Relaxed crystal structures

DyCoO3 (Pnma), relaxed in r2SCAN+U:
{"group": "Pnma", "cell": {"a": 5.401, "b": 7.361, "c": 5.132}, "sites": [["Dy", "4c", 0.0688, 0.25, 0.4818], ["Co", "4a", 0, 0, 0], ["O", "4c", 0.4748, 0.25, 0.5964], ["O", "8d", 0.2004, 0.5488, 0.6955]]}

RbCoMnO4 (P21/m), relaxed in r2SCAN+U:
{"group": "P2_1/m", "cell": {"a": 4.912, "b": 5.713, "c": 6.771, "beta": 103.26}, "sites": [["Rb", "2e", 0.1999, 0.25, 0.4991], ["Co", "2e", -0.0005, 0.25, 0.9984], ["Mn", "2b", 0.5, 0, 0], ["O", "2e", 0.3844, 0.25, 0.1484], ["O", "2e", 0.618, 0.25, 0.8494], ["O", "4f", 0.8786, 0.0007, 0.1493]]}

RbCoMn2O6 (P-31m), relaxed in r2SCAN+U:
{"group": "P-31m", "cell": {"a": 4.914, "c": 6.731}, "sites": [["Rb", "1b", 0, 0, 0.5], ["Co", "1a", 0, 0, 0], ["Mn", "2c", "1/3", "2/3", 0], ["O", "6k", 0.3353, 0, 0.1455]]}

KCoMn2O6 (P-31m), relaxed in r2SCAN+U:
{"group": "P-31m", "cell": {"a": 4.908, "c": 6.412}, "sites": [["K", "1b", 0, 0, 0.5], ["Co", "1a", 0, 0, 0], ["Mn", "2c", "1/3", "2/3", 0], ["O", "6k", 0.335, 0, 0.1529]]}

KCoPt2O6 (P-31m), relaxed in r2SCAN+U:
{"group": "P-31m", "cell": {"a": 5.211, "c": 6.403}, "sites": [["K", "1b", 0, 0, 0.5], ["Co", "1a", 0, 0, 0], ["Pt", "2c", "1/3", "2/3", 0], ["O", "6k", 0.322, 0, 0.1528]]}

BaCo2Mn2O8 (C2/m), relaxed in r2SCAN+U:
{"group": "C2/m", "cell": {"a": 9.752, "b": 5.669, "c": 6.324, "beta": 91.4}, "sites": [["Ba", "2c", 0, 0, 0.5], ["Co", "2a", 0, 0, 0], ["Co", "2b", 0, 0.5, 0], ["Mn", "4e", 0.25, 0.25, 0], ["O", "4i", 0.1696, 0, 0.1586], ["O", "4i", 0.6709, 0, 0.1561], ["O", "8j", 0.9186, 0.2493, 0.1561]]}

KCoMn2O6 (P-1), relaxed in r2SCAN+U:
{"group": "P-1", "cell": {"a": 6.759, "b": 5.73, "c": 12.012, "alpha": 83.16, "beta": 85.87, "gamma": 77.76}, "sites": [["K", "2i", 0.5383, 0.1827, 0.2311], ["K", "2i", 0.5184, 0.7154, 0.1218], ["Co", "2i", 0.0156, 0.0964, 0.0991], ["Co", "2i", 0.0166, 0.5961, 0.099], ["Mn", "2i", 0.0309, 0.2919, 0.3035], ["Mn", "2i", 0.0329, 0.7905, 0.3036], ["Mn", "2i", 0.3106, 0.9197, 0.5092], ["Mn", "2i", 0.3106, 0.4199, 0.5113], ["O", "2i", 0.8455, 0.1691, 0.9772], ["O", "2i", 0.8462, 0.6696, 0.9765], ["O", "2i", 0.8746, 0.3628, 0.1791], ["O", "2i", 0.8756, 0.8603, 0.1792], ["O", "2i", 0.179, 0.0221, 0.2324], ["O", "2i", 0.1798, 0.5221, 0.2323], ["O", "2i", 0.2066, 0.216, 0.4304], ["O", "2i", 0.2036, 0.7158, 0.4321], ["O", "2i", 0.116, 0.939, 0.6281], ["O", "2i", 0.1127, 0.4399, 0.6269], ["O", "2i", 0.5534, 0.8825, 0.4164], ["O", "2i", 0.553, 0.3825, 0.4169]]}
